Relaxed structures from a DFT study of a Si dangling bond (backed by three O) near the interface of SiO2 on Si(001) (model 2)

They can include metastable forms and reference structures, such as a clean host or a free molecule. Learned potentials proposed many of the starting structures, and made any amorphous part.

A reaction's end (H7O84Si167, charge +1), relaxed in r2SCAN:
258
Lattice="12.1738 0 0 0 12.1738 0 0.0833 -0.0539 29.9199" pbc="T T T"
H 12.115 8.187 0.044
Si 9.061 6.955 0.193
Si 7.04 10.749 0.565
Si 4.114 5.249 0.669
O 7.84 7.919 0.67
Si 0.937 0.414 0.829
O 8.619 5.554 0.873
O 3.864 6.801 1.045
H 3.51 1.237 1.108
Si 10.069 3.01 1.087
Si 11.161 7.755 1.082
O 2.047 11.423 1.131
Si 4.894 1.763 1.227
Si 0.03 4.091 1.225
Si 10.915 11.647 1.265
O 2.988 9.102 1.869
Si 7.314 8.831 1.952
Si 6.141 0.061 2.219
Si 8.736 4.598 2.208
Si 1.137 2.334 2.308
Si 4.739 3.765 2.373
Si 3.539 7.652 2.405
Si 2.512 10.563 2.447
Si 9.918 1.154 2.478
Si 12.056 6.071 2.455
Si 10.991 9.651 2.462
Si 6.746 4.279 3.524
Si 5.581 8 3.506
Si 7.929 0.667 3.636
Si 9.032 9.188 3.622
Si 4.347 11.496 3.615
Si 2.959 3.01 3.685
Si 1.797 6.679 3.697
Si 10.269 5.464 3.806
Si 0.636 10.223 3.821
Si 11.643 1.814 3.877
Si 6.131 6.127 4.892
Si 3.679 1.166 4.976
Si 7.311 2.485 4.986
Si 2.391 4.844 5.05
Si 9.639 7.349 5.041
Si 4.938 9.715 5.015
Si 8.491 10.996 5.015
Si 0.048 12.105 5.126
Si 10.968 3.662 5.15
Si 1.223 8.431 5.163
Si 5.49 1.833 6.347
Si 4.293 5.481 6.305
Si 1.894 0.564 6.415
Si 9.113 3.037 6.423
Si 7.857 6.703 6.401
Si 11.503 7.887 6.428
Si 3.103 9.094 6.4
Si 6.705 10.361 6.402
Si 10.335 11.539 6.401
Si 0.615 4.273 6.48
Si 6.099 0.014 7.735
Si 4.883 3.661 7.714
Si 3.683 7.273 7.742
Si 9.741 1.194 7.757
Si 1.25 2.401 7.767
Si 8.501 4.874 7.763
Si 12.143 6.09 7.815
Si 7.282 8.531 7.764
Si 10.939 9.727 7.777
Si 2.485 10.921 7.771
Si 7.924 0.584 9.108
Si 11.586 1.778 9.114
Si 3.069 3.038 9.112
Si 6.689 4.25 9.124
Si 1.836 6.713 9.117
Si 5.468 7.917 9.129
Si 9.111 9.117 9.121
Si 0.623 10.332 9.109
Si 4.296 11.573 9.116
Si 10.32 5.461 9.152
Si 3.673 1.204 10.488
Si 7.293 2.39 10.463
Si 10.946 3.599 10.46
Si 2.446 4.875 10.454
Si 6.101 6.1 10.474
Si 9.726 7.315 10.488
Si 1.229 8.534 10.5
Si 4.876 9.758 10.486
Si 8.531 10.944 10.486
Si 12.198 12.133 10.505
Si 9.121 2.961 11.812
Si 0.604 4.25 11.783
Si 4.277 5.483 11.816
Si 11.548 7.936 11.847
Si 6.703 10.366 11.839
Si 1.864 0.564 11.868
Si 5.49 1.791 11.864
Si 7.912 6.728 11.852
Si 3.049 9.185 11.858
Si 10.367 11.501 11.865
Si 1.256 2.44 13.129
Si 8.501 4.822 13.094
Si 12.124 6.069 13.124
Si 3.689 7.337 13.138
Si 9.718 1.134 13.205
Si 4.912 3.657 13.173
Si 7.354 8.598 13.22
Si 10.983 9.718 13.315
Si 2.436 10.941 13.34
Si 6.044 12.125 13.26
Si 11.608 1.792 14.44
Si 1.8 6.74 14.373
Si 3.088 3.037 14.49
Si 6.746 4.261 14.535
Si 10.273 5.427 14.461
Si 5.519 7.957 14.512
Si 7.88 0.517 14.597
Si 9.143 9.158 14.701
Si 4.274 11.495 14.739
Si 0.604 10.339 14.755
Si 2.547 4.981 15.678
Si 10.979 3.598 15.764
Si 6.355 6.199 15.817
Si 3.679 1.277 15.944
Si 7.41 2.437 15.863
Si 9.404 7.108 15.874
Si 12.166 0.137 16
Si 1.151 8.345 15.971
Si 4.856 9.568 16.116
Si 8.504 10.98 16.15
O 7.868 6.654 16.442
Si 0.616 4.482 16.931
Si 4.218 6.033 17.024
Si 11.484 7.279 17.139
Si 10.125 0.269 17.238
Si 5.565 1.979 17.195
Si 9.374 2.595 17.181
Si 1.813 0.897 17.323
Si 3.199 8.221 17.285
Si 6.756 9.961 17.531
O 12.131 5.845 17.602
O 5.301 3.329 18.067
H 2.18 11.953 18.232
O 5.995 0.855 18.284
Si 1.46 2.981 18.472
O 11.326 8.055 18.556
O 9.182 3.358 18.655
Si 4.249 4.393 18.684
O 2.965 8.522 18.895
O 2.874 3.596 19.04
Si 6.041 11.601 19.019
O 9.922 10.17 19.186
Si 7.262 8.4 19.342
Si 10.526 11.657 19.392
O 6.243 7.118 19.478
O 8.818 7.863 19.451
Si 10.236 8.644 19.565
O 0.445 2.868 19.739
O 4.566 11.326 19.655
O 12.095 11.666 19.87
O 4.869 4.917 20.09
Si 8.939 3.222 20.247
O 7.093 11.711 20.261
O 7.918 2.004 20.537
Si 2.907 8.306 20.496
O 9.688 0.097 20.648
Si 5.357 6.359 20.619
H 7.01 9.202 20.564
O 2.37 0.029 20.843
Si 8.157 0.479 21.011
O 10.332 2.926 21.014
O 8.265 4.529 20.951
O 4.049 7.25 20.982
O 1.418 7.87 20.96
O 10.958 8.667 21.005
Si 3.667 11.229 20.981
Si 11.926 2.745 21.178
O 3.208 9.711 21.228
Si 0.781 12.101 21.183
Si 12.173 7.895 21.741
O 0.189 1.308 21.778
O 11.652 6.369 21.847
O 6.289 6.004 21.916
O 0.235 3.86 22.231
Si 7.365 4.847 22.261
O 0.681 10.98 22.32
O 4.589 11.634 22.262
H 7.976 0.345 22.465
O 6.658 3.433 22.747
Si 12.017 5.247 22.933
O 0.119 8.621 23.199
O 8.243 5.317 23.545
Si 0.077 10.196 23.572
O 4.93 1.595 23.682
O 1.11 5.807 23.743
Si 4.604 0.004 23.76
O 10.737 10.753 23.806
Si 6.015 2.712 24.009
O 10.816 5.104 23.994
O 3.207 11.885 24.481
Si 9.374 4.801 24.584
O 9.271 3.166 24.681
O 5.867 11.602 24.66
O 7.207 1.691 24.832
O 8.217 10.585 24.782
H 6.806 0.761 24.85
O 6.195 8.944 24.934
O 0.994 10.482 24.887
O 3.226 5.189 24.969
O 5.573 6.376 24.957
Si 9.742 11.044 25.035
O 5.505 3.768 25.073
O 9.609 0.505 25.231
Si 1.643 5.4 25.194
Si 6.735 10.39 25.376
Si 8.826 1.875 25.489
Si 4.714 5.12 25.503
Si 2.403 10.953 25.534
O 0.971 3.971 25.608
Si 6.023 7.632 25.869
O 3.339 9.692 25.92
O 9.207 5.47 26.046
O 1.324 6.615 26.217
O 10.315 10.152 26.237
O 2.934 2.478 26.527
O 7.416 7.307 26.619
O 0.466 1.546 26.807
Si 1.389 2.906 26.766
O 2.166 11.751 26.912
O 8.69 2.203 27.038
O 4.881 7.902 26.977
O 6.677 10.546 26.99
O 4.689 5.142 27.112
H 3.613 2.612 27.198
Si 8.271 6.074 27.233
Si 3.747 8.99 27.335
O 12.039 8.495 27.499
Si 1.111 7.419 27.613
Si 11.142 9.859 27.592
Si 0.906 0.23 27.686
O 7.27 4.875 27.688
O 12.007 11.208 27.841
O 2.441 8.289 27.968
O 5.474 2.919 28.062
O 1.159 3.68 28.145
Si 5.762 4.522 28.143
O 5.537 0.305 28.252
O 4.436 10.062 28.345
Si 5.851 10.876 28.396
O 9.269 0.14 28.489
O 9.125 6.633 28.488
Si 8.864 1.703 28.576
O 0.924 6.262 28.741
O 10.01 9.78 28.767
Si 5.862 1.683 29.061
O 1.266 0.754 29.172
O 7.456 1.824 29.341
Si 1.322 4.77 29.31
O 9.887 2.645 29.382
O 5.498 5.133 29.6
Si 9.399 11.088 29.599
O 2.899 4.709 29.74

A reaction's end (H7O84Si167, charge +1), relaxed in r2SCAN:
258
Lattice="12.1738 0 0 0 12.1738 0 0.0833 -0.0539 29.9199" pbc="T T T"
H 12.119 8.172 0.047
Si 9.065 6.952 0.22
Si 7.033 10.754 0.536
Si 4.103 5.253 0.669
O 7.851 7.945 0.659
Si 0.946 0.413 0.801
O 8.592 5.585 0.944
H 3.523 1.233 1.13
Si 10.058 3.018 1.094
O 3.867 6.806 1.057
Si 11.165 7.758 1.091
O 2.049 11.425 1.138
Si 4.908 1.762 1.225
Si 0.022 4.102 1.21
Si 10.918 11.653 1.256
Si 7.317 8.849 1.941
O 2.988 9.104 1.885
Si 6.149 0.057 2.212
Si 8.733 4.595 2.243
Si 1.137 2.34 2.287
Si 4.739 3.764 2.371
Si 3.542 7.655 2.415
Si 9.925 1.156 2.481
Si 12.058 6.07 2.461
Si 10.999 9.662 2.461
Si 2.516 10.569 2.453
Si 6.738 4.274 3.541
Si 5.59 8.004 3.508
Si 7.933 0.663 3.636
Si 9.037 9.193 3.619
Si 4.355 11.499 3.616
Si 2.957 3.009 3.678
Si 1.798 6.678 3.704
Si 10.279 5.461 3.824
Si 0.64 10.227 3.828
Si 11.653 1.817 3.871
Si 6.131 6.129 4.899
Si 3.679 1.167 4.976
Si 7.31 2.478 4.994
Si 9.642 7.354 5.045
Si 4.941 9.717 5.018
Si 8.496 10.995 5.019
Si 2.393 4.841 5.053
Si 0.053 12.111 5.129
Si 10.977 3.657 5.16
Si 1.224 8.433 5.168
Si 4.292 5.481 6.311
Si 1.898 0.566 6.421
Si 5.488 1.831 6.354
Si 9.115 3.035 6.429
Si 7.859 6.705 6.405
Si 11.504 7.89 6.434
Si 3.105 9.095 6.405
Si 6.708 10.36 6.406
Si 10.34 11.542 6.405
Si 0.62 4.273 6.49
Si 6.099 0.012 7.742
Si 4.884 3.661 7.72
Si 3.681 7.273 7.749
Si 9.743 1.194 7.766
Si 1.254 2.401 7.777
Si 8.503 4.875 7.768
Si 12.144 6.092 7.822
Si 7.281 8.531 7.771
Si 10.941 9.729 7.784
Si 2.487 10.921 7.777
Si 7.925 0.584 9.115
Si 11.589 1.779 9.125
Si 3.071 3.041 9.123
Si 6.689 4.252 9.131
Si 1.835 6.717 9.127
Si 5.467 7.917 9.136
Si 9.111 9.118 9.127
Si 0.625 10.333 9.118
Si 4.297 11.57 9.125
Si 10.321 5.463 9.16
Si 3.672 1.202 10.495
Si 7.294 2.39 10.468
Si 10.949 3.602 10.47
Si 2.446 4.879 10.466
Si 6.1 6.102 10.485
Si 9.727 7.317 10.498
Si 1.229 8.538 10.513
Si 4.873 9.755 10.499
Si 8.529 10.942 10.493
Si 12.199 12.132 10.516
Si 9.12 2.964 11.818
Si 0.606 4.253 11.796
Si 4.275 5.491 11.832
Si 6.701 10.364 11.849
Si 1.866 0.56 11.88
Si 5.489 1.792 11.867
Si 7.911 6.73 11.863
Si 11.548 7.94 11.859
Si 3.048 9.185 11.878
Si 10.365 11.497 11.873
Si 1.257 2.438 13.137
Si 8.504 4.825 13.104
Si 12.13 6.076 13.138
Si 9.713 1.131 13.205
Si 4.91 3.657 13.176
Si 3.687 7.343 13.168
Si 7.354 8.601 13.235
Si 10.982 9.72 13.334
Si 6.033 12.125 13.263
Si 2.431 10.939 13.364
Si 11.603 1.784 14.437
Si 1.798 6.741 14.405
Si 3.091 3.033 14.497
Si 6.739 4.271 14.538
Si 10.277 5.437 14.47
Si 5.526 7.964 14.539
Si 7.866 0.525 14.593
Si 9.142 9.156 14.721
Si 0.599 10.335 14.783
Si 4.274 11.5 14.761
Si 2.555 4.97 15.691
Si 10.986 3.594 15.75
Si 6.357 6.202 15.836
Si 7.398 2.444 15.858
Si 9.406 7.107 15.898
Si 12.156 0.143 16.015
Si 3.668 1.28 15.968
Si 1.148 8.343 16.014
Si 4.853 9.575 16.152
Si 8.504 11.003 16.151
O 7.869 6.656 16.468
Si 0.631 4.436 16.935
Si 4.221 6.027 17.041
Si 10.099 0.311 17.23
Si 5.559 2.001 17.202
Si 9.361 2.633 17.159
Si 11.489 7.239 17.169
Si 3.203 8.212 17.326
Si 1.798 0.891 17.352
O 12.141 5.798 17.582
Si 6.788 9.955 17.565
O 5.319 3.329 18.108
H 2.149 11.919 18.232
O 5.988 0.853 18.301
Si 1.464 2.97 18.519
O 9.152 3.433 18.613
O 11.336 7.9 18.642
Si 4.257 4.399 18.709
O 2.994 8.508 18.942
O 10.016 10.1 19.025
Si 5.899 11.587 18.967
O 2.888 3.588 19.055
Si 10.451 11.622 19.346
Si 7.27 8.418 19.404
O 6.232 7.165 19.549
O 8.814 7.878 19.519
Si 10.262 8.613 19.578
O 4.431 11.306 19.585
O 0.476 2.877 19.808
O 11.976 11.736 19.914
O 4.87 4.94 20.108
Si 8.913 3.227 20.196
O 7.874 1.983 20.384
Si 2.91 8.292 20.545
O 6.72 11.839 20.547
H 7.033 9.267 20.602
O 9.431 12.034 20.569
Si 5.367 6.36 20.684
O 2.285 0.03 20.834
O 10.281 2.756 20.915
O 8.276 4.488 20.983
O 1.414 7.882 20.985
O 10.97 8.733 21.017
Si 3.57 11.235 20.958
Si 8.094 0.56 21.072
O 4.056 7.253 21.052
Si 11.872 2.728 21.203
Si 0.699 12.107 21.22
O 3.197 9.715 21.266
H 6.017 11.756 21.276
O 0.146 1.311 21.844
O 11.633 6.395 21.823
Si 12.162 7.917 21.759
O 6.322 5.978 21.944
O 4.634 11.707 22.125
O 12.211 3.869 22.264
Si 7.362 4.781 22.312
O 0.639 10.942 22.303
H 7.958 0.516 22.526
O 6.629 3.385 22.733
Si 11.972 5.299 22.951
O 0.097 8.614 23.226
O 8.258 5.228 23.584
Si 12.209 10.194 23.588
Si 4.617 -0.015 23.724
O 4.994 1.543 23.673
O 1.145 5.779 23.677
O 10.707 10.764 23.792
Si 6.115 2.63 24.078
O 10.816 5.301 24.059
O 3.149 11.86 24.314
O 5.731 11.357 24.539
Si 9.42 4.787 24.635
O 9.525 3.169 24.72
O 8.207 10.635 24.744
O 7.313 1.835 24.836
O 6.333 8.856 24.939
O 0.967 10.497 24.879
O 5.445 3.722 25.038
O 3.234 5.251 24.981
O 5.635 6.324 24.955
Si 9.72 11.098 25.034
O 9.649 0.538 25.233
Si 1.647 5.413 25.16
Si 6.733 10.368 25.331
Si 8.82 1.915 25.454
Si 4.731 5.088 25.486
Si 2.403 10.979 25.463
O 0.976 3.985 25.579
Si 6.054 7.582 25.879
O 3.339 9.723 25.858
O 9.189 5.449 26.09
O 1.265 6.63 26.161
O 10.297 10.178 26.223
O 2.931 2.501 26.495
Si 1.389 2.924 26.742
O 7.379 7.249 26.738
O 0.467 1.566 26.799
O 2.188 11.802 26.83
O 4.845 7.894 26.904
O 6.654 10.554 26.949
O 8.755 2.24 27.028
O 4.717 5.136 27.1
H 3.621 2.599 27.162
Si 8.269 6.02 27.294
Si 3.734 8.995 27.266
O 12.011 8.498 27.475
Si 0.927 0.239 27.645
Si 1.086 7.43 27.563
Si 11.138 9.877 27.563
O 7.289 4.808 27.758
O 12.043 11.203 27.803
O 2.417 8.307 27.892
O 5.426 2.906 28.076
O 1.166 3.698 28.125
Si 5.755 4.5 28.149
O 5.494 0.291 28.259
O 4.422 10.044 28.302
Si 5.832 10.867 28.35
O 9.294 0.16 28.488
Si 8.871 1.724 28.543
O 9.149 6.582 28.533
O 0.925 6.279 28.705
O 10.024 9.801 28.759
Si 5.855 1.667 29.046
O 1.296 0.733 29.145
O 7.45 1.806 29.3
Si 1.311 4.791 29.286
O 9.866 2.66 29.402
O 5.479 5.128 29.601
Si 9.401 11.103 29.583
O 2.876 4.727 29.757

A reaction's end (H7O84Si167, charge +1), relaxed in r2SCAN:
258
Lattice="12.1738 0 0 0 12.1738 0 0.0833 -0.0539 29.9199" pbc="T T T"
H 12.109 8.178 0.046
Si 9.064 6.946 0.216
Si 7.029 10.746 0.536
Si 4.102 5.249 0.668
O 7.847 7.932 0.662
Si 0.933 0.407 0.812
O 8.597 5.571 0.931
H 3.522 1.228 1.114
Si 10.06 3.01 1.093
O 3.861 6.8 1.057
Si 11.161 7.753 1.091
O 2.043 11.421 1.135
Si 4.907 1.757 1.216
Si 0.023 4.096 1.216
Si 10.906 11.636 1.242
Si 7.312 8.841 1.94
O 2.983 9.099 1.882
Si 6.145 0.052 2.209
Si 8.731 4.588 2.236
Si 1.132 2.332 2.294
Si 4.734 3.756 2.368
Si 3.537 7.65 2.414
Si 2.51 10.564 2.449
Si 9.918 1.143 2.472
Si 12.054 6.066 2.462
Si 10.99 9.654 2.461
Si 6.735 4.268 3.535
Si 5.584 7.998 3.506
Si 7.928 0.658 3.632
Si 9.03 9.186 3.619
Si 4.351 11.493 3.612
Si 2.955 3.001 3.679
Si 1.794 6.674 3.704
Si 10.272 5.456 3.821
Si 0.633 10.221 3.824
Si 11.644 1.806 3.869
Si 6.127 6.122 4.896
Si 3.676 1.159 4.975
Si 7.306 2.473 4.99
Si 9.636 7.347 5.044
Si 4.935 9.711 5.016
Si 8.489 10.99 5.016
Si 2.389 4.834 5.05
Si 0.046 12.103 5.128
Si 10.969 3.649 5.155
Si 1.218 8.428 5.166
Si 4.288 5.474 6.309
Si 1.892 0.558 6.417
Si 5.485 1.824 6.351
Si 9.11 3.029 6.425
Si 7.854 6.699 6.405
Si 11.498 7.883 6.433
Si 3.1 9.088 6.404
Si 6.702 10.355 6.405
Si 10.333 11.535 6.403
Si 0.615 4.264 6.484
Si 6.093 0.006 7.741
Si 4.88 3.653 7.718
Si 3.676 7.265 7.747
Si 9.736 1.188 7.763
Si 1.249 2.392 7.771
Si 8.499 4.867 7.766
Si 12.139 6.083 7.817
Si 7.276 8.525 7.77
Si 10.935 9.724 7.781
Si 2.481 10.914 7.775
Si 7.919 0.578 9.114
Si 11.583 1.771 9.119
Si 3.065 3.03 9.118
Si 6.686 4.243 9.127
Si 1.829 6.705 9.124
Si 5.461 7.911 9.135
Si 9.107 9.113 9.126
Si 0.619 10.326 9.115
Si 4.29 11.565 9.124
Si 10.318 5.454 9.156
Si 3.665 1.196 10.497
Si 7.287 2.383 10.47
Si 10.943 3.591 10.467
Si 2.437 4.863 10.461
Si 6.096 6.092 10.479
Si 9.724 7.31 10.492
Si 1.223 8.528 10.507
Si 4.866 9.75 10.496
Si 8.525 10.939 10.493
Si 12.194 12.127 10.512
Si 9.116 2.954 11.817
Si 0.598 4.237 11.798
Si 4.269 5.473 11.818
Si 6.696 10.36 11.846
Si 1.856 0.556 11.88
Si 5.482 1.785 11.872
Si 7.909 6.723 11.854
Si 11.544 7.93 11.855
Si 3.039 9.178 11.872
Si 10.363 11.495 11.873
Si 8.498 4.817 13.095
Si 12.123 6.063 13.133
Si 3.683 7.324 13.142
Si 9.711 1.126 13.213
Si 1.247 2.426 13.153
Si 4.897 3.65 13.18
Si 7.348 8.592 13.224
Si 10.98 9.712 13.326
Si 6.031 12.116 13.267
Si 2.424 10.937 13.357
Si 1.8 6.726 14.385
Si 11.59 1.782 14.466
Si 3.079 3.029 14.512
Si 6.735 4.264 14.528
Si 10.268 5.425 14.466
Si 5.513 7.943 14.511
Si 7.869 0.514 14.601
Si 9.14 9.149 14.707
Si 0.592 10.331 14.779
Si 4.265 11.489 14.754
Si 2.538 4.972 15.704
Si 10.978 3.603 15.779
Si 6.351 6.193 15.823
Si 7.39 2.44 15.852
Si 9.399 7.101 15.881
Si 12.145 0.131 16.042
Si 3.67 1.268 15.969
Si 1.157 8.333 15.983
Si 4.841 9.548 16.112
Si 8.474 10.966 16.157
O 7.864 6.647 16.453
Si 0.606 4.482 16.97
Si 4.223 6.018 17.039
Si 11.484 7.277 17.135
Si 10.055 0.303 17.249
Si 5.569 1.973 17.207
Si 9.341 2.636 17.176
Si 3.203 8.204 17.308
Si 1.798 0.898 17.352
Si 6.74 9.917 17.525
O 12.114 5.846 17.632
O 5.33 3.309 18.108
O 6.047 0.832 18.267
H 2.153 11.947 18.256
Si 1.467 2.984 18.511
O 11.333 8.098 18.533
O 9.146 3.399 18.647
Si 4.272 4.384 18.702
O 2.995 8.519 18.918
O 2.897 3.582 19.035
Si 6.019 11.568 18.98
O 9.902 10.171 19.219
Si 7.266 8.367 19.347
O 8.831 7.848 19.442
Si 10.527 11.638 19.368
O 6.256 7.088 19.497
Si 10.243 8.628 19.567
O 4.545 11.351 19.622
O 0.512 2.876 19.824
O 12.043 11.715 19.918
O 4.865 4.913 20.112
Si 8.943 3.196 20.236
O 7.086 11.643 20.238
O 7.963 1.914 20.444
Si 2.948 8.321 20.525
H 7.033 9.179 20.566
Si 5.379 6.339 20.66
O 2.362 0.03 20.815
O 10.334 2.776 20.939
O 9.634 12.092 20.896
O 8.28 4.45 21.003
O 4.081 7.256 21.011
O 1.447 7.923 20.986
O 10.975 8.678 20.997
Si 3.688 11.26 20.983
Si 7.984 0.462 21.086
Si 11.922 2.731 21.222
O 3.263 9.733 21.237
Si 0.804 12.109 21.211
Si 12.194 7.908 21.749
H 10.042 11.742 21.716
O 0.182 1.29 21.831
O 11.703 6.374 21.807
O 6.329 5.968 21.928
O 4.6 11.734 22.22
O 0.096 3.852 22.303
Si 7.352 4.764 22.318
O 0.666 10.94 22.285
H 7.795 0.373 22.532
O 6.61 3.375 22.739
Si 12.005 5.294 22.961
O 0.079 8.627 23.213
O 8.247 5.217 23.59
Si 12.214 10.207 23.57
O 1.156 5.795 23.708
O 10.691 10.814 23.703
Si 4.602 0.007 23.775
O 4.965 1.574 23.765
O 10.812 5.315 24.028
Si 6.119 2.636 24.104
O 3.133 11.896 24.389
Si 9.426 4.793 24.627
O 5.713 11.395 24.626
O 9.553 3.176 24.716
O 8.212 10.662 24.744
O 7.34 1.837 24.826
O 5.622 6.358 24.948
O 6.348 8.881 24.944
O 0.935 10.524 24.877
O 3.251 5.22 24.987
Si 9.732 11.114 25.005
O 5.512 3.757 25.075
O 9.681 0.552 25.212
Si 1.669 5.409 25.181
Si 6.738 10.393 25.35
Si 8.841 1.925 25.447
Si 4.753 5.107 25.494
Si 2.379 10.983 25.488
O 0.984 3.984 25.589
Si 6.058 7.605 25.878
O 3.288 9.703 25.865
O 9.2 5.455 26.084
O 10.363 10.17 26.147
O 1.302 6.627 26.186
O 2.926 2.477 26.529
O 7.384 7.25 26.729
O 0.46 1.565 26.801
Si 1.388 2.92 26.754
O 4.855 7.919 26.909
O 2.159 11.772 26.874
O 8.778 2.243 27.021
O 6.694 10.543 26.975
O 4.729 5.166 27.109
H 3.628 2.63 27.172
Si 8.275 6.024 27.287
Si 3.728 9.004 27.273
O 12.028 8.508 27.471
Si 11.138 9.878 27.537
Si 1.1 7.432 27.582
Si 0.904 0.243 27.662
O 7.299 4.811 27.759
O 12.005 11.22 27.816
O 2.431 8.301 27.929
O 5.422 2.918 28.073
O 1.151 3.699 28.132
O 5.519 0.299 28.249
Si 5.763 4.511 28.152
O 4.421 10.07 28.287
Si 5.842 10.872 28.352
O 9.276 0.16 28.48
Si 8.876 1.729 28.538
O 9.154 6.587 28.527
O 0.918 6.28 28.721
O 9.99 9.799 28.698
Si 5.861 1.678 29.038
O 1.27 0.744 29.159
O 7.454 1.836 29.292
Si 1.309 4.789 29.294
O 9.881 2.652 29.399
O 5.486 5.128 29.608
Si 9.391 11.091 29.559
O 2.879 4.723 29.747
